Relaxed point defects in MgSiAl2N4 (I-42m)

Each is one defect in a periodic cell, named by the atoms that it adds and removes. Nearby atoms may have rearranged, and its site needn't be the most stable one. Unless it was free, the lattice is the bulk crystal's, which may come from another functional.

One N vacancy (Al20Mg10N39Si10, charge +3), loosely relaxed in r2SCAN:
79
Lattice="-4.4655 0 8.417 -8.931 4.4655 0 -6.6983 -6.6983 -4.2085" pbc="T T T"
N -12.365 -3.508 -3.156
Al -11.115 -4.514 -2.094
Al -8.972 -2.181 -2.098
Al -11.148 -0.022 -2.101
Al -6.978 -4.224 -1.862
Al -13.156 -2.524 -1.861
N -7.678 -5.708 -1.082
N -14.64 -3.219 -1.083
N -10.176 -3.22 -1.057
N -3.232 -1.262 -1.072
N -12.146 -1.245 -1.053
N -7.691 -1.246 -1.061
N -10.195 1.243 -1.081
N -5.702 -3.216 -1.045
Si -15.619 -2.229 0.005
Si -11.134 -2.236 0.032
Si -6.695 -2.186 0.024
Mg -13.385 -0.003 0.007
Mg -8.928 0.027 -0.012
Mg -4.469 0.003 -0.01
Si -11.191 2.207 -0.004
Si -6.693 2.212 0
Mg -8.986 -4.47 0.059
N -7.683 -3.219 1.049
N -14.628 -1.251 1.045
N -10.182 -5.722 1.079
N -12.152 -3.224 1.051
N -10.171 -1.222 1.058
N -5.706 -1.23 1.073
N -12.166 1.238 1.064
N -3.199 1.229 1.057
N -7.681 1.252 1.067
N -10.199 3.187 1.075
Al -15.559 0.021 2.049
Al -11.183 -4.485 2.083
Al -17.869 -2.258 2.075
Al -13.393 -2.237 2.108
Al -8.904 -2.159 2.055
Al -4.461 -2.223 2.106
Al -11.173 0.011 2.111
Al -6.692 0.012 2.111
Al -2.247 -0.027 2.098
Al -8.944 2.204 2.096
N -14.382 -3.487 3.135
N -9.935 -3.454 3.109
N -16.853 -0.999 3.111
N -12.419 -0.984 3.137
N -14.394 0.998 3.149
N -9.917 0.98 3.147
N -12.393 -5.445 3.166
N -7.935 -0.991 3.157
N -3.479 -0.986 3.155
N -5.448 0.991 3.158
Si -8.686 -4.216 3.918
Si -13.411 -4.465 4.205
Mg -15.607 -2.245 4.198
Mg -11.178 -2.203 4.202
Mg -6.656 -2.19 4.217
Si -13.398 0.004 4.201
Si -8.942 -0.005 4.211
Si -4.465 -0.008 4.215
Mg -11.163 2.223 4.201
Mg -6.708 2.167 4.269
N -8.006 -3.532 5.285
N -12.437 -3.44 5.26
N -14.403 -0.977 5.255
N -9.931 -0.995 5.265
N -5.446 -0.977 5.3
N -12.411 0.983 5.267
N -7.962 0.973 5.287
N -9.912 3.485 5.254
Al -8.966 -2.204 6.318
Al -11.166 0.004 6.307
Al -6.721 -0.01 6.314
Al -13.393 2.214 6.301
Al -8.941 2.228 6.312
N -10.183 1.246 7.349
N -12.137 3.235 7.375
Mg -4.614 -0.155 8.301

One N vacancy (Al20Mg10N39Si10, charge -3), loosely relaxed in r2SCAN:
79
Lattice="-4.4655 0 8.417 -8.931 4.4655 0 -6.6983 -6.6983 -4.2085" pbc="T T T"
N -12.381 -3.527 -3.129
Al -6.521 -4.43 -2.212
Al -11.148 -4.474 -2.085
Al -13.486 -2.238 -2.083
Al -8.947 -2.241 -2.099
Al -11.197 -0.019 -2.128
N -7.666 -5.708 -1.076
N -12.119 -1.275 -1.054
N -3.235 -1.275 -1.085
N -7.685 -1.234 -1.063
N -10.188 1.245 -1.084
N -14.654 -3.32 -0.954
N -10.161 -3.235 -1.034
N -5.688 -3.175 -0.993
Mg -13.402 -0.034 -0.052
Mg -8.891 -4.467 0.011
Si -15.631 -2.236 0.01
Si -11.154 -2.246 0.02
Si -6.681 -2.21 0.011
Mg -8.934 0.028 -0.036
Mg -4.455 -0.01 -0.024
Si -11.16 2.234 -0.012
Si -6.693 2.224 0.01
Mg -13.371 -4.488 0.061
N -10.175 -5.718 1.017
N -10.166 -1.192 1.02
N -10.163 3.228 1.043
N -12.139 -3.23 1.087
N -7.653 -3.188 1.059
N -14.627 -1.242 1.057
N -5.703 -1.211 1.078
N -12.148 1.24 1.054
N -7.69 1.234 1.068
N -3.237 1.22 1.071
Al -8.908 -2.168 2.045
Al -13.397 -2.242 2.11
Al -4.458 -2.231 2.093
Al -15.613 0.007 2.108
Al -11.164 -0.008 2.105
Al -6.69 0.018 2.119
Al -2.206 0.01 2.099
Al -8.924 2.244 2.109
Al -11.1 -4.51 2.171
Al -17.91 -2.15 2.205
N -9.907 -3.332 2.97
N -14.412 -3.468 3.144
N -3.472 -0.993 3.133
N -16.825 -0.933 3.13
N -14.361 1.002 3.141
N -9.929 0.989 3.15
N -12.458 -5.461 3.167
N -12.399 -1 3.156
N -7.926 -0.965 3.15
N -5.454 0.985 3.16
Si -13.432 -4.461 4.22
Si -9.255 -4.512 4.167
Mg -11.126 -2.324 4.228
Mg -6.742 -2.29 4.219
Mg -15.672 -2.2 4.216
Si -13.393 -0.009 4.204
Si -8.935 0.001 4.211
Si -4.457 -0.006 4.202
Mg -11.161 2.259 4.228
Mg -19.917 -2.102 4.254
N -7.983 -3.558 5.261
N -12.489 -3.467 5.277
N -14.378 -0.981 5.278
N -9.926 -0.984 5.261
N -5.461 -0.999 5.259
N -12.408 0.987 5.262
N -7.953 0.971 5.292
N -9.953 3.51 5.305
Al -8.971 -2.309 6.259
Al -11.162 -0.003 6.299
Al -6.701 -0.015 6.333
Al -13.402 2.231 6.312
Al -8.946 2.251 6.309
N -10.175 1.23 7.348
N -12.155 3.162 7.354

One N vacancy (Al20Mg10N39Si10, charge +1), loosely relaxed in r2SCAN:
79
Lattice="-4.4655 0 8.417 -8.931 4.4655 0 -6.6983 -6.6983 -4.2085" pbc="T T T"
Mg -15.627 -2.232 -4.197
N -12.399 -3.483 -3.154
Al -11.154 -4.478 -2.101
Al -6.764 -4.394 -2.057
Al -13.323 -2.299 -2.052
Al -8.941 -2.219 -2.1
Al -11.156 -0.005 -2.1
N -7.674 -5.709 -1.085
N -14.639 -3.207 -1.083
N -10.18 -3.218 -1.066
N -5.705 -3.227 -1.062
N -12.156 -1.239 -1.059
N -7.685 -1.248 -1.064
N -3.221 -1.247 -1.066
N -10.181 1.244 -1.066
Mg -8.942 -4.466 0
Si -15.624 -2.228 0
Si -11.16 -2.239 0.009
Si -6.705 -2.228 0.006
Mg -13.392 0.005 0.019
Mg -8.93 0.001 -0.002
Mg -4.47 0.001 -0.005
Si -11.165 2.232 -0.003
Si -6.699 2.226 -0.003
N -10.175 -5.713 1.057
N -12.155 -3.223 1.06
N -7.69 -3.227 1.06
N -14.646 -1.245 1.065
N -10.177 -1.245 1.064
N -5.711 -1.25 1.058
N -7.682 1.245 1.062
N -3.217 1.245 1.059
N -12.148 1.25 1.066
N -10.172 3.222 1.059
Al -11.17 -4.474 2.095
Al -17.867 -2.242 2.092
Al -13.395 -2.231 2.107
Al -8.927 -2.226 2.1
Al -4.466 -2.231 2.106
Al -15.625 0.006 2.105
Al -11.161 0.005 2.107
Al -6.698 -0.006 2.104
Al -2.24 -0.009 2.094
Al -8.935 2.224 2.095
N -14.38 -3.482 3.142
N -9.931 -3.483 3.146
N -16.881 -1.003 3.147
N -12.412 -0.981 3.143
N -7.944 -0.994 3.149
N -3.477 -0.986 3.143
N -14.39 0.99 3.15
N -9.912 0.989 3.147
N -5.454 0.985 3.142
N -12.393 -5.455 3.161
Si -13.401 -4.468 4.204
Si -8.913 -4.447 4.177
Mg -15.618 -2.238 4.203
Mg -11.168 -2.218 4.204
Mg -6.7 -2.233 4.216
Si -13.397 0.004 4.209
Si -8.929 -0.001 4.21
Si -4.467 -0.003 4.204
Mg -11.165 2.23 4.202
Mg -6.699 2.22 4.211
N -12.416 -3.467 5.262
N -7.971 -3.505 5.289
N -14.387 -0.985 5.269
N -9.919 -0.987 5.272
N -5.452 -0.987 5.272
N -12.411 0.992 5.273
N -7.941 0.986 5.274
N -9.915 3.482 5.259
Al -8.938 -2.223 6.317
Al -11.165 0.003 6.31
Al -6.693 -0.003 6.315
Al -13.399 2.235 6.315
Al -8.931 2.232 6.309
N -10.179 1.251 7.35
N -12.151 3.235 7.369

One N vacancy (Al20Mg10N39Si10, charge -1), loosely relaxed in r2SCAN:
79
Lattice="-4.4655 0 8.417 -8.931 4.4655 0 -6.6983 -6.6983 -4.2085" pbc="T T T"
N -7.878 -3.543 -3.109
N -12.473 -3.419 -3.116
Al -11.186 -4.436 -2.1
Al -8.9 -2.259 -2.105
Al -11.191 -0.027 -2.134
Al -6.617 -4.593 -1.977
Al -13.526 -2.161 -1.979
N -10.161 -3.224 -1.062
N -12.12 -1.253 -1.055
N -3.229 -1.263 -1.082
N -7.679 -1.231 -1.073
N -10.2 1.249 -1.101
N -7.763 -5.745 -0.973
N -14.682 -3.313 -0.984
N -5.7 -3.192 -1.046
Mg -8.948 -4.458 0.044
Si -15.647 -2.261 0.032
Si -11.148 -2.234 0.001
Si -6.685 -2.207 -0.01
Mg -13.389 -0.015 -0.047
Mg -8.938 0.022 -0.047
Mg -4.457 0 -0.009
Si -11.157 2.242 -0.012
Si -6.718 2.251 0.016
N -7.663 -3.189 1.044
N -14.611 -1.261 1.043
N -10.164 -1.208 1.026
N -10.16 3.248 1.043
N -10.201 -5.722 1.056
N -12.137 -3.225 1.065
N -5.704 -1.226 1.065
N -7.7 1.242 1.06
N -12.146 1.25 1.054
N -3.238 1.255 1.073
Al -11.143 -4.478 2.137
Al -17.882 -2.21 2.133
Al -13.383 -2.239 2.107
Al -8.905 -2.168 2.059
Al -4.46 -2.229 2.098
Al -15.574 0.018 2.052
Al -11.162 -0.002 2.097
Al -6.696 0.014 2.104
Al -2.241 0.004 2.115
Al -8.944 2.227 2.108
N -9.908 -3.364 3.031
N -16.773 -0.973 3.031
N -3.487 -0.994 3.142
N -14.365 0.992 3.142
N -5.457 0.996 3.142
N -12.423 -5.461 3.157
N -14.371 -3.472 3.175
N -12.395 -0.993 3.151
N -7.93 -0.965 3.152
N -9.931 0.98 3.151
Si -9.034 -4.561 4.001
Mg -11.028 -6.556 4.241
Si -13.382 -4.476 4.231
Mg -11.14 -2.257 4.211
Mg -6.74 -2.279 4.206
Mg -15.653 -2.211 4.204
Si -13.385 -0.005 4.208
Si -8.93 0.006 4.216
Si -4.475 -0.003 4.2
Mg -11.162 2.243 4.218
Mg -6.689 2.212 4.241
N -8.042 -3.585 5.227
N -14.365 -1.001 5.268
N -9.917 -0.985 5.274
N -5.472 -1 5.251
N -12.408 0.992 5.274
N -7.948 0.979 5.299
N -9.932 3.462 5.316
Al -8.942 -2.269 6.287
Al -11.155 0.013 6.314
Al -6.692 -0.012 6.322
Al -13.406 2.245 6.309
Al -8.927 2.236 6.34
N -10.179 1.256 7.38
N -12.169 3.212 7.364

One N vacancy (Al20Mg10N39Si10, charge +2, atomic moments summing to 0.4 μB), loosely relaxed in r2SCAN:
79
Lattice="-4.4655 0 8.417 -8.931 4.4655 0 -6.6983 -6.6983 -4.2085" pbc="T T T"
N -12.381 -3.496 -3.156
Al -11.136 -4.495 -2.096
Al -8.955 -2.201 -2.098
Al -11.151 -0.013 -2.099
Al -6.872 -4.315 -1.964
Al -13.244 -2.412 -1.959
N -7.68 -5.712 -1.079
N -14.643 -3.217 -1.079
N -10.178 -3.218 -1.063
N -5.705 -3.221 -1.055
N -3.227 -1.254 -1.068
N -12.151 -1.242 -1.056
N -7.688 -1.245 -1.063
N -10.188 1.243 -1.073
Mg -8.962 -4.465 0.025
Si -15.623 -2.231 0.006
Si -11.149 -2.242 0.019
Si -6.704 -2.209 0.015
Mg -13.389 0.003 0.014
Mg -8.929 0.014 -0.007
Mg -4.469 0.002 -0.006
Si -11.176 2.222 -0.004
Si -6.697 2.218 -0.002
Mg -8.987 4.405 -0.03
N -10.176 -5.717 1.066
N -12.154 -3.225 1.058
N -7.689 -3.223 1.056
N -14.637 -1.247 1.055
N -10.177 -1.234 1.059
N -5.709 -1.242 1.064
N -12.156 1.245 1.064
N -7.682 1.247 1.065
N -3.209 1.238 1.06
N -10.183 3.207 1.066
Al -11.178 -4.482 2.086
Al -17.87 -2.252 2.083
Al -13.394 -2.234 2.107
Al -8.916 -2.19 2.075
Al -4.463 -2.227 2.106
Al -15.592 0.016 2.075
Al -11.167 0.008 2.108
Al -6.694 0.002 2.108
Al -2.246 -0.02 2.095
Al -8.941 2.211 2.095
N -14.381 -3.485 3.138
N -9.934 -3.464 3.122
N -16.864 -1.001 3.124
N -12.416 -0.982 3.14
N -3.478 -0.988 3.15
N -14.392 0.994 3.15
N -9.915 0.983 3.148
N -5.451 0.987 3.15
N -12.391 -5.451 3.165
N -7.94 -0.992 3.153
Si -8.804 -4.336 4.045
Si -13.408 -4.469 4.203
Mg -15.61 -2.242 4.199
Mg -11.174 -2.209 4.202
Mg -6.679 -2.211 4.214
Si -13.397 0.005 4.206
Si -8.933 -0.002 4.212
Si -4.466 -0.007 4.209
Mg -11.165 2.224 4.202
Mg -6.701 2.194 4.237
N -12.428 -3.453 5.259
N -7.984 -3.513 5.284
N -14.396 -0.981 5.262
N -9.924 -0.991 5.268
N -5.449 -0.983 5.284
N -12.413 0.989 5.272
N -7.948 0.979 5.281
N -9.915 3.48 5.258
Al -8.951 -2.211 6.319
Al -11.166 0.005 6.308
Al -6.703 -0.007 6.317
Al -13.397 2.228 6.312
Al -8.935 2.227 6.311
N -10.181 1.248 7.35
N -12.144 3.235 7.374

One N vacancy (Al20Mg10N39Si10, charge -2, atomic moments summing to 0.3 μB), loosely relaxed in r2SCAN:
79
Lattice="-4.4655 0 8.417 -8.931 4.4655 0 -6.6983 -6.6983 -4.2085" pbc="T T T"
N -12.405 -3.494 -3.127
N -7.955 -3.494 -3.124
Al -11.159 -4.461 -2.093
Al -6.578 -4.526 -2.079
Al -8.928 -2.247 -2.101
Al -11.2 -0.023 -2.133
Al -13.516 -2.211 -2.049
N -12.122 -1.267 -1.063
N -3.23 -1.264 -1.08
N -7.688 -1.226 -1.067
N -10.197 1.248 -1.094
N -7.723 -5.726 -1.016
N -14.667 -3.319 -0.957
N -10.16 -3.232 -1.045
N -5.698 -3.168 -1.026
Mg -13.404 -0.029 -0.065
Mg -8.922 -4.462 0.033
Si -15.634 -2.246 0.022
Si -11.153 -2.238 0.004
Si -6.687 -2.201 0
Mg -8.94 0.029 -0.039
Mg -4.457 -0.001 -0.014
Si -11.159 2.24 -0.009
Si -6.701 2.239 0.013
N -10.191 -5.722 1.043
N -10.169 -1.199 1.023
N -12.152 1.244 1.05
N -10.164 3.236 1.047
N -12.137 -3.224 1.075
N -7.659 -3.185 1.051
N -14.621 -1.247 1.057
N -5.704 -1.216 1.074
N -7.694 1.239 1.063
N -3.23 1.233 1.069
Al -11.127 -4.486 2.147
Al -13.391 -2.239 2.107
Al -8.911 -2.169 2.052
Al -4.46 -2.229 2.095
Al -15.594 0.016 2.079
Al -11.166 -0.002 2.099
Al -6.694 0.018 2.113
Al -2.223 0.005 2.109
Al -8.928 2.242 2.108
Al -17.889 -2.192 2.156
N -9.906 -3.355 3.006
N -16.805 -0.953 3.074
N -7.93 -0.967 3.149
N -3.478 -0.996 3.14
N -14.367 1 3.144
N -9.929 0.985 3.15
N -12.427 -5.459 3.164
N -14.387 -3.474 3.155
N -12.399 -0.995 3.154
N -5.454 0.99 3.154
Si -9.123 -4.55 4.076
Si -13.401 -4.467 4.228
Mg -11.141 -2.287 4.216
Mg -6.744 -2.283 4.214
Mg -15.662 -2.212 4.21
Si -13.392 -0.005 4.206
Si -8.933 0.002 4.214
Si -4.467 -0.007 4.203
Mg -11.159 2.248 4.223
Mg -19.918 -2.091 4.268
Mg -6.68 2.212 4.257
N -8.024 -3.57 5.243
N -14.377 -0.988 5.269
N -9.923 -0.989 5.266
N -5.468 -1.001 5.255
N -12.408 0.99 5.268
N -7.947 0.97 5.296
N -9.94 3.485 5.31
Al -8.95 -2.276 6.283
Al -11.16 0.004 6.306
Al -6.689 -0.011 6.332
Al -13.404 2.24 6.312
Al -8.934 2.241 6.321
N -10.176 1.24 7.358
N -12.157 3.19 7.353

One Si vacancy (Al20Mg10N40Si9, charge -4), relaxed in r2SCAN:
79
Lattice="-4.4655 0 8.417 -8.931 4.4655 0 -6.6983 -6.6983 -4.2085" pbc="T T T"
Mg -15.635 -2.233 -4.057
N -12.336 -3.476 -3.246
N -14.35 -0.932 -3.148
Al -11.161 -4.464 -2.14
Al -6.735 -4.483 -2.103
Al -13.392 -2.272 -2.142
Al -8.943 -2.263 -2.135
Al -11.175 -0.015 -2.127
N -7.824 -5.579 -1.273
N -14.486 -3.36 -1.302
N -10.177 -3.229 -1.061
N -5.71 -3.205 -1.079
N -7.698 -1.273 -1.087
N -3.218 -1.254 -1.07
N -12.136 -1.25 -1.087
N -10.195 1.232 -1.086
Mg -8.863 -4.545 -0.01
Mg -13.463 -4.382 -0.015
Si -11.171 -2.242 -0.012
Si -6.705 -2.25 -0.006
Mg -13.479 -0.093 -0.007
Mg -8.942 -0.017 -0.039
Mg -4.471 -0.028 0.003
Si -11.179 2.209 -0.001
Si -6.695 2.211 -0.004
N -12.174 1.222 1.039
N -7.689 1.165 1.004
N -3.263 1.232 0.998
N -10.188 -5.707 1.081
N -12.13 -3.217 1.079
N -7.694 -3.202 1.072
N -5.713 -1.271 1.068
N -10.182 -1.237 1.051
N -10.224 3.172 1.059
N -14.499 -1.098 1.285
Al -11.161 -4.469 2.112
Al -17.861 -2.262 2.133
Al -4.466 -2.256 2.118
Al -13.402 -2.194 2.107
Al -8.933 -2.223 2.092
Al -15.596 -0.007 2.109
Al -11.176 0.007 2.109
Al -6.695 0.009 2.095
Al -2.22 0.025 2.108
Al -8.894 2.243 2.093
N -14.333 -3.512 3.124
N -9.922 -3.443 3.143
N -7.943 -0.98 3.148
N -3.493 -0.993 3.136
N -9.917 0.98 3.138
N -5.448 0.989 3.146
N -12.376 -5.477 3.176
N -12.348 -0.959 3.212
N -16.904 -0.931 3.151
N -14.386 1.052 3.227
Mg -15.613 -2.231 4.056
Si -13.392 -4.473 4.205
Si -8.932 -4.436 4.206
Mg -11.151 -2.216 4.217
Mg -6.696 -2.198 4.232
Si -13.386 0.018 4.219
Si -8.926 0.021 4.213
Si -4.454 0.009 4.208
Mg -11.093 2.31 4.231
N -12.406 -3.433 5.208
N -14.395 -0.996 5.248
N -7.939 -3.446 5.271
N -9.904 -0.981 5.278
N -5.447 -0.971 5.286
N -12.412 0.998 5.297
N -7.929 0.975 5.286
N -10.071 3.342 5.507
Al -8.933 -2.232 6.321
Al -11.164 0.006 6.316
Al -6.682 0.014 6.331
Al -8.964 2.247 6.323
Al -13.383 2.255 6.338
N -10.184 1.168 7.396
N -12.223 3.226 7.452

One Si vacancy (Al20Mg10N40Si9, charge -3, atomic moments summing to 0.7 μB), loosely relaxed in r2SCAN:
79
Lattice="-4.4655 0 8.417 -8.931 4.4655 0 -6.6983 -6.6983 -4.2085" pbc="T T T"
Mg -15.636 -2.235 -4.076
N -12.347 -3.476 -3.228
N -14.353 -0.936 -3.155
Al -11.159 -4.464 -2.133
Al -6.716 -4.48 -2.11
Al -13.389 -2.25 -2.15
Al -8.939 -2.256 -2.127
Al -11.175 -0.012 -2.125
N -7.8 -5.609 -1.276
N -14.513 -3.341 -1.309
N -10.172 -3.231 -1.06
N -5.71 -3.212 -1.073
N -12.14 -1.252 -1.085
N -7.693 -1.266 -1.082
N -3.223 -1.251 -1.073
N -10.194 1.233 -1.086
Mg -8.862 -4.543 -0.015
Mg -13.461 -4.386 -0.019
Si -11.168 -2.243 -0.011
Si -6.703 -2.247 -0.005
Mg -13.479 -0.095 -0.002
Mg -8.94 -0.015 -0.035
Mg -4.472 -0.023 0.001
Si -11.187 2.206 -0.009
Si -6.696 2.217 -0.004
N -12.181 1.217 1.038
N -7.686 1.18 1.013
N -3.254 1.231 1.013
N -10.226 3.169 1.048
N -10.182 -5.706 1.075
N -12.136 -3.218 1.074
N -7.692 -3.208 1.07
N -5.713 -1.265 1.067
N -10.182 -1.238 1.051
N -14.528 -1.131 1.29
Al -11.161 -4.468 2.109
Al -4.466 -2.251 2.114
Al -17.868 -2.233 2.146
Al -13.394 -2.215 2.122
Al -8.934 -2.224 2.091
Al -15.613 -0.001 2.121
Al -11.176 0.006 2.106
Al -6.696 0.007 2.097
Al -2.226 0.004 2.095
Al -8.917 2.234 2.079
N -14.333 -3.512 3.144
N -9.924 -3.444 3.143
N -7.945 -0.98 3.145
N -3.49 -0.992 3.139
N -9.92 0.984 3.139
N -5.453 0.994 3.146
N -12.377 -5.476 3.173
N -12.36 -0.964 3.198
N -16.901 -0.933 3.16
N -14.385 1.04 3.21
Mg -15.611 -2.228 4.081
Si -13.384 -4.478 4.214
Si -8.934 -4.431 4.207
Mg -11.153 -2.217 4.217
Mg -6.696 -2.201 4.227
Si -13.386 0.018 4.218
Si -8.927 0.018 4.211
Si -4.457 0.011 4.207
Mg -11.094 2.309 4.228
N -12.403 -3.443 5.227
N -7.939 -3.446 5.27
N -14.391 -0.992 5.253
N -9.906 -0.98 5.276
N -5.447 -0.972 5.282
N -12.406 1.004 5.289
N -7.93 0.981 5.282
N -10.045 3.363 5.52
Al -8.935 -2.232 6.32
Al -11.164 0.006 6.313
Al -6.682 0.012 6.327
Al -8.934 2.238 6.339
Al -13.389 2.251 6.332
N -10.184 1.187 7.384
N -12.208 3.227 7.431

One interstitial N atom (Al20Mg10N41Si10, charge +1), loosely relaxed in r2SCAN:
81
Lattice="-4.4655 0 8.417 -8.931 4.4655 0 -6.6983 -6.6983 -4.2085" pbc="T T T"
N -12.401 -3.465 -3.177
N -14.378 -0.963 -3.159
Al -11.172 -4.479 -2.143
Al -6.723 -4.456 -2.136
Al -13.366 -2.199 -2.145
Al -8.943 -2.225 -2.117
Al -11.15 0.012 -2.111
N -7.697 -5.701 -1.083
N -10.184 -3.25 -1.111
N -5.753 -3.203 -1.09
N -14.595 -3.141 -1.104
N -12.139 -1.234 -1.076
N -7.717 -1.227 -1.06
N -3.22 -1.249 -1.074
N -10.166 1.25 -1.063
Si -11.178 -2.294 -0.068
Mg -13.485 -0.017 -0.102
Mg -8.933 -4.459 -0.019
Si -15.622 -2.214 -0.039
Si -6.725 -2.219 -0.011
Mg -8.957 0.021 0.04
Mg -4.47 -0.003 -0.022
Si -11.16 2.24 -0.014
Si -6.674 2.241 -0.033
N -10.172 -5.709 1.044
N -12.174 -3.234 1.028
N -10.185 -1.336 1.001
N -14.655 -1.24 1.047
N -5.734 -1.233 1.049
N -12.24 1.241 0.983
N -3.231 1.245 1.031
N -7.65 1.267 1.041
N -10.181 3.281 1.018
N -7.695 -3.21 1.06
Al -11.447 -0.248 1.837
Al -8.837 2.371 1.987
Al -11.163 -4.459 2.084
Al -13.451 -2.285 2.074
Al -17.851 -2.217 2.087
Al -8.945 -2.245 2.102
Al -4.497 -2.225 2.08
Al -15.636 0.006 2.089
Al -6.697 0.015 2.093
Al -2.24 0.024 2.074
N -10.131 0.887 2.296
N -12.385 -5.43 3.149
N -14.402 -3.486 3.141
N -9.924 -3.47 3.138
N -16.875 -0.977 3.132
N -12.474 -1.048 3.124
N -3.483 -0.985 3.11
N -14.387 0.99 3.128
N -5.458 0.986 3.132
N -7.969 -0.965 3.16
N -9.515 1.24 3.39
Mg -11.136 -6.659 4.173
Si -13.4 -4.46 4.197
Si -8.929 -4.452 4.195
Mg -15.623 -2.219 4.193
Mg -11.174 -2.235 4.195
Mg -6.684 -2.238 4.205
Si -13.416 -0.008 4.185
Si -4.466 0.006 4.192
Mg -6.724 2.225 4.171
Mg -11.227 2.304 4.254
Si -8.805 -0.081 4.397
N -12.394 0.971 5.229
N -9.893 3.472 5.243
N -12.425 -3.464 5.255
N -7.939 -3.471 5.266
N -14.389 -0.976 5.261
N -9.929 -1.001 5.291
N -5.435 -0.994 5.263
N -7.869 0.97 5.359
Al -8.932 -2.257 6.328
Al -11.185 -0.002 6.322
Al -13.388 2.222 6.304
Al -8.924 2.228 6.322
Al -6.633 -0.012 6.36
N -10.176 1.242 7.325
N -12.138 3.222 7.326

One interstitial N atom (Al20Mg10N41Si10, charge +3), loosely relaxed in r2SCAN:
81
Lattice="-4.4655 0 8.417 -8.931 4.4655 0 -6.6983 -6.6983 -4.2085" pbc="T T T"
N -5.646 -5.109 -3.224
N -12.314 -3.562 -3.146
N -14.356 -1.785 -3.139
Al -11.077 -4.53 -2.078
Al -8.967 -2.174 -2.095
Al -11.154 -0.014 -2.107
Al -6.951 -4.235 -1.902
Al -13.134 -2.587 -1.844
N -12.147 -1.252 -1.066
N -7.686 -1.234 -1.058
N -3.225 -1.246 -1.067
N -10.191 1.249 -1.081
N -7.679 -5.695 -1.049
N -14.642 -3.251 -1.018
N -10.164 -3.216 -1.048
N -5.704 -3.194 -1.044
Si -15.63 -2.218 0.03
Si -11.126 -2.219 0.025
Si -6.694 -2.18 0.029
Mg -13.394 -0.002 0.002
Mg -8.919 0.037 -0.013
Mg -4.456 0.007 0.006
Si -11.195 2.208 -0.006
Si -6.664 2.191 0.005
Mg -8.961 -4.456 0.068
N -12.151 -3.201 1.044
N -10.172 -1.195 1.046
N -10.175 -5.71 1.093
N -7.674 -3.2 1.061
N -14.632 -1.237 1.056
N -5.699 -1.221 1.077
N -12.169 1.247 1.056
N -3.175 1.224 1.06
N -7.674 1.26 1.074
N -10.193 3.188 1.08
Al -8.901 -2.134 2.04
Al -11.176 -4.452 2.073
Al -17.854 -2.238 2.084
Al -13.397 -2.223 2.104
Al -4.458 -2.216 2.112
Al -15.57 0.032 2.068
Al -11.177 0.02 2.106
Al -6.681 0.021 2.117
Al -2.227 -0.016 2.117
Al -8.941 2.203 2.106
N -12.41 -5.419 3.132
N -14.387 -3.475 3.13
N -9.926 -3.399 3.066
N -16.863 -0.966 3.121
N -12.421 -0.975 3.128
N -9.924 0.983 3.146
N -7.93 -0.973 3.155
N -3.47 -0.984 3.166
N -14.388 1.011 3.156
N -5.438 0.992 3.173
Si -8.742 -4.208 3.94
Si -13.414 -4.452 4.201
Mg -15.613 -2.237 4.2
Mg -11.184 -2.188 4.189
Mg -6.655 -2.177 4.211
Si -13.396 0.005 4.195
Si -8.947 -0.001 4.205
Si -4.448 0 4.227
Mg -11.156 2.227 4.209
Mg -6.687 2.157 4.303
N -7.989 -3.493 5.272
N -12.453 -3.417 5.253
N -14.404 -0.968 5.255
N -9.927 -0.994 5.261
N -5.436 -0.969 5.318
N -12.401 0.976 5.261
N -7.975 0.979 5.282
N -9.914 3.487 5.271
Al -8.958 -2.191 6.323
Al -11.162 -0.003 6.304
Al -6.744 0.004 6.295
Al -13.39 2.185 6.276
Al -8.942 2.234 6.317
N -10.171 1.231 7.344
N -12.104 3.203 7.353
Mg -4.713 -0.248 8.133

One interstitial N atom (Al20Mg10N41Si10, charge -1), loosely relaxed in r2SCAN:
81
Lattice="-4.4655 0 8.417 -8.931 4.4655 0 -6.6983 -6.6983 -4.2085" pbc="T T T"
N -12.388 -3.573 -3.125
N -14.826 -1.185 -2.646
Al -11.141 -4.486 -2.08
Al -13.438 -2.29 -2.111
Al -8.972 -2.194 -2.1
Al -11.192 -0.004 -2.136
Al -6.872 -4.378 -1.937
N -5.727 -3.139 -1.05
N -12.145 -1.271 -1.1
N -7.709 -1.199 -1.071
N -3.226 -1.248 -1.061
N -10.205 1.237 -1.08
N -14.659 -3.318 -0.981
N -10.168 -3.222 -1.037
N -7.792 -5.698 -0.902
Mg -13.404 -0.015 -0.116
Si -15.634 -2.25 0.023
Si -11.174 -2.228 -0.004
Si -6.695 -2.149 -0.003
Mg -8.953 0.031 -0.009
Mg -4.441 0.016 0.004
Si -11.175 2.224 -0.001
Si -6.697 2.196 0.002
Mg -8.914 4.445 0.018
Mg -8.975 -4.447 0.132
N -7.665 -3.14 1.039
N -14.575 -1.245 0.998
N -10.192 -1.214 1.042
N -12.178 1.23 1.035
N -10.209 -5.727 1.118
N -12.138 -3.219 1.079
N -5.696 -1.194 1.074
N -7.702 1.232 1.072
N -3.195 1.24 1.083
N -10.195 3.192 1.075
Al -15.513 0.058 1.972
Al -11.161 -4.466 2.137
Al -13.401 -2.231 2.098
Al -8.921 -2.16 2.069
Al -4.443 -2.207 2.09
Al -11.19 0.004 2.099
Al -6.687 0.032 2.12
Al -2.205 0.009 2.14
Al -8.94 2.22 2.128
Al -17.863 -2.22 2.159
N -16.714 -0.902 2.917
N -9.88 -3.42 3.086
N -12.414 -0.996 3.145
N -7.936 -0.957 3.145
N -14.352 1.018 3.117
N -12.409 -5.44 3.171
N -14.394 -3.47 3.158
N -3.472 -0.986 3.163
N -9.944 0.975 3.155
N -5.44 0.985 3.182
Si -8.74 -4.385 3.989
Si -13.402 -4.451 4.229
Mg -15.717 -2.205 4.201
Mg -11.159 -2.246 4.209
Mg -6.67 -2.203 4.179
Si -13.404 0.001 4.188
Si -8.937 0.007 4.214
Si -4.459 -0.007 4.236
Mg -11.16 2.244 4.235
Mg -6.688 2.21 4.256
N -18.322 -1.278 4.677
N -7.932 -3.434 5.224
N -14.416 -0.972 5.243
N -12.454 -3.425 5.292
N -9.929 -0.986 5.259
N -5.454 -0.996 5.285
N -12.42 0.976 5.253
N -7.944 0.965 5.298
N -9.918 3.466 5.316
Al -8.937 -2.22 6.288
Al -11.169 0.009 6.296
Al -6.69 -0.005 6.334
Al -13.405 2.207 6.307
Al -8.932 2.226 6.328
N -12.156 3.141 7.337
N -10.169 1.215 7.351
